Relaxed structures from a DFT study of the aqueous equilibrium [Ga(H2O)6]³⁺ + CHO2⁻ ⇌ [Ga(CHO2)(H2O)5]²⁺ + H2O; ligand, in any protonation state: formate

They can include metastable forms and fragments. Learned potentials proposed many of the starting structures.

A dissolved species (1 C, 1 Ga, 11 H and 7 O atoms, charge +2, singlet), relaxed in B3LYP-D4 in a continuum of water:
20
pbc="F F F"
Ga 0.018 0.21 0.085
O 1.612 -0.702 -0.54
C 1.705 -1.696 -1.352
O 0.759 -2.259 -1.924
H 2.741 -2.047 -1.525
O 0.156 1.592 -1.378
O -0.202 -1.083 1.629
O 1.224 1.352 1.209
O -1.528 1.277 0.85
O -1.207 -0.849 -1.065
H -0.605 1.661 -1.981
H 0.382 2.498 -1.104
H -0.202 -0.704 2.527
H -0.965 -1.686 1.581
H 0.832 1.762 2
H 2.067 0.95 1.485
H -2.061 1.784 0.212
H -2.156 0.786 1.41
H -1.95 -1.293 -0.621
H -0.619 -1.553 -1.499

A dissolved species (1 C, 1 Ga, 11 H and 7 O atoms, charge +2, singlet), relaxed in B3LYP-D4 in a continuum of water:
20
pbc="F F F"
Ga 0.142 -0.165 -0.043
O 0.067 0.647 1.717
C -0.412 1.794 2.05
O -0.92 2.623 1.279
H -0.341 2.02 3.132
O -1.671 -1.037 0.207
O 0.315 -1.173 -1.792
O 1.978 0.608 -0.379
O 1.018 -1.744 0.831
O -0.651 1.405 -0.961
H -1.705 -2.008 0.139
H -2.402 -0.694 -0.337
H -0.516 -1.418 -2.235
H 0.883 -0.763 -2.469
H 2.085 1.144 -1.185
H 2.723 -0.018 -0.357
H 0.969 -2.594 0.359
H 0.775 -1.915 1.758
H -1.443 1.24 -1.5
H -0.896 2.048 -0.214

A dissolved species (1 C, 1 Ga, 11 H and 7 O atoms, charge +2, singlet), relaxed in B3LYP-D4 in a continuum of water:
20
pbc="F F F"
Ga -0.222 -0.071 -0.001
O 1.02 -0.934 -1.214
C 2.305 -0.969 -1.159
O 3.009 -0.467 -0.27
H 2.782 -1.508 -2.001
O 1.192 0.421 1.305
O -0.518 -1.791 1.014
O -0.039 1.703 -0.968
O -1.686 -0.617 -1.253
O -1.659 0.77 1.152
H 1.218 1.349 1.597
H 2.067 0.199 0.842
H -1.404 -2.191 0.956
H -0.278 -1.778 1.957
H 0.406 2.417 -0.479
H -0.849 2.088 -1.348
H -1.449 -0.689 -2.195
H -2.523 -0.122 -1.204
H -1.716 0.446 2.068
H -1.657 1.743 1.2

A dissolved species with 12 outer waters (1 C, 1 Ga, 35 H and 19 O atoms, charge +2, singlet), relaxed in B3LYP-D4 in a continuum of water:
56
pbc="F F F"
Ga 1.271 -0.066 0.149
O 2.535 -1.346 -0.726
C 3.821 -1.366 -0.652
O 4.525 -0.611 0.033
H 4.3 -2.149 -1.272
O 2.679 0.775 1.264
O 0.898 -1.473 1.524
O 1.746 1.298 -1.233
O -0.213 -0.801 -1.005
O -0.081 1.227 0.933
H 2.654 0.772 2.273
H 3.539 0.369 0.964
H 0.096 -2.024 1.325
H 0.827 -1.219 2.488
H 1.603 2.228 -0.91
H 1.328 1.225 -2.15
H -0.02 -1.098 -1.941
H -0.958 -0.132 -1.078
H -0.531 0.991 1.797
H -0.829 1.37 0.29
O -1.489 0.618 3.103
H -1.938 1.357 3.541
H -2.205 0.032 2.718
O -1.365 -2.674 0.706
H -1.161 -2.239 -0.148
H -1.455 -3.621 0.517
O 2.701 0.808 3.881
H 1.919 0.254 4.12
H 2.506 1.694 4.223
O -3.242 -1.027 1.962
H -3.706 -0.537 1.25
H -2.653 -1.664 1.5
O -1.702 2.508 -3.322
H -1.599 3.472 -3.283
H -2.389 2.356 -3.991
O 0.18 -1.61 -3.515
H -0.625 -1.991 -3.897
H 0.772 -2.375 -3.287
O 0.725 1.131 -3.638
H 0.517 0.177 -3.733
H -0.143 1.591 -3.605
O -4.47 0.511 -0.054
H -5.008 1.241 0.294
H -5.052 0.046 -0.676
O 1.253 3.631 0.011
H 0.669 3.122 0.605
H 0.67 4.27 -0.428
O 1.864 -3.412 -2.458
H 1.415 -4.14 -2.003
H 2.058 -2.748 -1.756
O -1.96 1.159 -0.948
H -2.895 0.979 -0.695
H -1.96 1.695 -1.774
O 0.541 -0.797 4.078
H -0.294 -0.289 3.91
H 0.331 -1.493 4.719

A dissolved species (1 Ga, 12 H and 6 O atoms, charge +3, singlet), relaxed in B3LYP-D4 in a continuum of water:
19
pbc="F F F"
Ga 0.027 0.052 -0.024
O -0.794 -1.62 0.696
O 0.843 1.723 -0.738
O -1.545 0.373 -1.211
O 0.883 -0.969 -1.507
O -0.791 1.133 1.44
O 1.609 -0.249 1.157
H -0.995 -2.325 0.054
H -1.577 -1.52 1.266
H 1.62 1.629 -1.318
H 1.048 2.423 -0.092
H -2.396 -0.015 -0.939
H -1.721 1.295 -1.473
H 0.29 -1.375 -2.165
H 1.54 -1.644 -1.257
H -1.762 1.212 1.449
H -0.51 0.931 2.351
H 2.464 0.107 0.854
H 1.768 -1.162 1.458

A dissolved species with 12 outer waters (1 Ga, 36 H and 18 O atoms, charge +3, singlet), relaxed in B3LYP-D4 in a continuum of water:
55
pbc="F F F"
Ga -0.21 0.38 0.361
O -0.62 2.225 0.994
O -2.17 0.122 0.211
O 0.138 -1.468 -0.328
O -0.142 1.051 -1.5
O 1.783 0.75 0.552
O -0.191 -0.289 2.268
H 0.162 2.825 1.077
H -1.163 2.283 1.84
H -2.54 -0.551 -0.417
H -2.717 0.09 1.047
H 1.036 -1.85 -0.125
H -0.534 -2.162 -0.079
H 0.337 0.477 -2.162
H 0.22 1.983 -1.619
H 2.332 0.452 -0.235
H 2.174 0.278 1.329
H 0.702 -0.625 2.534
H -0.839 -1.021 2.479
O 3.205 -0.251 -1.439
H 4.018 0.178 -1.748
H 2.592 -0.298 -2.216
O 2.619 -2.376 0.172
H 3.058 -1.754 -0.454
H 2.872 -3.271 -0.101
O 0.897 3.455 -1.818
H 0.243 4.136 -2.039
H 1.22 3.685 -0.918
O -2.103 2.268 3.166
H -2.697 3.033 3.212
H -2.69 1.488 3.027
O 1.251 -0.337 -3.304
H 0.936 -1.211 -3.58
H 1.369 0.195 -4.134
O 2.397 -0.992 2.506
H 3.054 -1.035 3.216
H 2.632 -1.675 1.835
O -3.288 -1.728 -1.408
H -4.258 -1.694 -1.429
H -3.009 -1.729 -2.338
O 1.619 1.26 -5.454
H 0.798 1.509 -5.907
H 2.18 0.887 -6.153
O -1.969 -2.21 2.777
H -1.815 -2.837 3.499
H -1.963 -2.73 1.936
O -3.511 -0.011 2.499
H -3.135 -0.882 2.772
H -4.475 -0.111 2.488
O -1.772 -3.246 0.277
H -2.445 -2.895 -0.352
H -1.639 -4.179 0.05
O 1.711 3.556 0.825
H 2.175 4.157 1.428
H 2.166 2.692 0.877

A dissolved species with 12 outer waters (1 C, 25 H and 14 O atoms, charge -1, singlet), relaxed in B3LYP-D4 in a continuum of water:
40
pbc="F F F"
O -0.536 0.317 0.023
C -0.927 -0.713 0.642
O -0.705 -1.899 0.292
H -1.515 -0.553 1.574
O -0.771 -3.878 2.181
H 0.183 -4.123 2.228
H -0.807 -3.171 1.492
O 1.931 -4.525 2.291
H 2.368 -3.923 2.912
H 2.327 -4.313 1.408
O -1.41 -2.543 4.49
H -1.679 -3.214 5.134
H -1.181 -3.054 3.673
O 1.08 2.115 -3.138
H 0.209 1.632 -3.104
H 1.3 2.223 -4.075
O -2.994 2.754 -1.868
H -2.938 3.571 -2.387
H -2.41 2.909 -1.084
O 2.033 0.43 -1.096
H 1.887 0.997 -1.882
H 1.152 0.421 -0.658
O 1.35 -2.265 -1.502
H 0.564 -2.167 -0.91
H 1.736 -1.36 -1.495
O -1.213 2.936 0.225
H -0.986 1.971 0.255
H -0.451 3.358 -0.243
O -1.212 0.757 -2.683
H -0.951 0.472 -1.78
H -1.897 1.445 -2.516
O 0.885 4.047 -1.194
H 0.976 3.435 -1.964
H 0.631 4.9 -1.577
O 2.956 -4.018 -0.195
H 2.399 -3.35 -0.68
H 3.84 -3.623 -0.151
O -1.503 3.937 2.767
H -2.307 4.477 2.747
H -1.412 3.589 1.846

A dissolved species (1 C, 1 Ga, 11 H and 7 O atoms, charge +2, singlet), relaxed in B3LYP-D4 in a continuum of water:
20
pbc="F F F"
Ga 0.175 -0.139 -0.047
O -1.309 -0.821 1.001
C -2.514 -0.374 1.073
O -2.975 0.584 0.433
H -3.162 -0.927 1.78
O 1.315 -1.543 0.82
O 0.685 1.173 1.414
O 1.838 0.438 -1.051
O -0.195 -1.441 -1.541
O -0.932 1.218 -0.98
H 1.059 -1.817 1.719
H 2.276 -1.383 0.833
H 0.564 2.117 1.208
H 1.579 1.083 1.789
H 2.178 1.327 -0.843
H 1.799 0.374 -2.022
H 0.476 -2.129 -1.699
H -0.411 -1.055 -2.408
H -1.837 1.18 -0.523
H -0.607 2.135 -0.956

A dissolved species (1 C, 1 Ga, 11 H and 7 O atoms, charge +2, singlet), relaxed in B3LYP-D4 in a continuum of water:
20
pbc="F F F"
Ga 0.216 -0.088 -0.013
O -0.681 -0.121 1.705
C -1.942 -0.044 1.954
O -2.848 0.017 1.109
H -2.192 -0.038 3.033
O 1.946 -0.053 0.999
O 0.194 1.939 -0.052
O 0.352 -2.1 -0.053
O -1.475 -0.194 -1.05
O 1.314 -0.051 -1.713
H 2.734 0.275 0.531
H 1.93 0.382 1.871
H -0.37 2.353 -0.73
H 1.057 2.389 -0.096
H 1.248 -2.48 -0.014
H -0.112 -2.551 -0.781
H -1.588 0.464 -1.759
H -2.214 -0.068 -0.368
H 1.178 -0.794 -2.329
H 1.252 0.764 -2.242

A dissolved species with 12 outer waters (1 C, 1 Ga, 35 H and 19 O atoms, charge +2, singlet), relaxed in B3LYP-D4 in a continuum of water:
56
pbc="F F F"
Ga -0.502 0.196 0.802
O -1.577 0.76 2.385
C -2.779 1.182 2.445
O -3.584 1.238 1.491
H -3.108 1.52 3.448
O 1.074 0.252 2.038
O -0.191 2.124 0.344
O -0.801 -1.712 1.295
O -2.131 0.063 -0.35
O 0.69 -0.311 -0.689
H 1.941 0.047 1.593
H 1.223 1.143 2.468
H -0.758 2.596 -0.328
H 0.763 2.339 0.169
H -0.176 -2.087 1.985
H -0.775 -2.346 0.526
H -2.127 0.453 -1.269
H -2.858 0.513 0.167
H 1.31 -1.084 -0.619
H 0.47 -0.177 -1.653
O 0.779 -2.765 -2.897
H 0.784 -3.315 -3.695
H 0.509 -1.864 -3.186
O 1.765 2.667 2.931
H 2.087 2.888 2.03
H 1.034 3.283 3.095
O -4.065 3.603 0.057
H -3.976 2.825 0.647
H -4.15 4.363 0.653
O 2.53 -2.263 -0.762
H 2.317 -3.023 -0.172
H 2.174 -2.526 -1.638
O -2.133 1.198 -2.772
H -2.957 1.17 -3.281
H -2.039 2.123 -2.426
O 2.466 2.53 0.218
H 2.911 1.653 0.244
H 2.948 3.066 -0.428
O -0.621 -3.538 -0.67
H -0.199 -3.28 -1.528
H -1.421 -4.036 -0.897
O 1.559 -4.332 0.791
H 0.715 -4.269 0.285
H 1.857 -5.252 0.72
O 0.167 -0.092 -3.278
H -0.692 0.401 -3.261
H 0.791 0.465 -3.768
O -1.778 3.44 -1.355
H -1.467 4.305 -1.664
H -2.619 3.605 -0.846
O 3.406 -0.062 0.718
H 3.3 -0.841 0.129
H 4.22 -0.212 1.224
O 0.867 -2.875 2.996
H 1.244 -3.481 2.314
H 1.587 -2.268 3.227
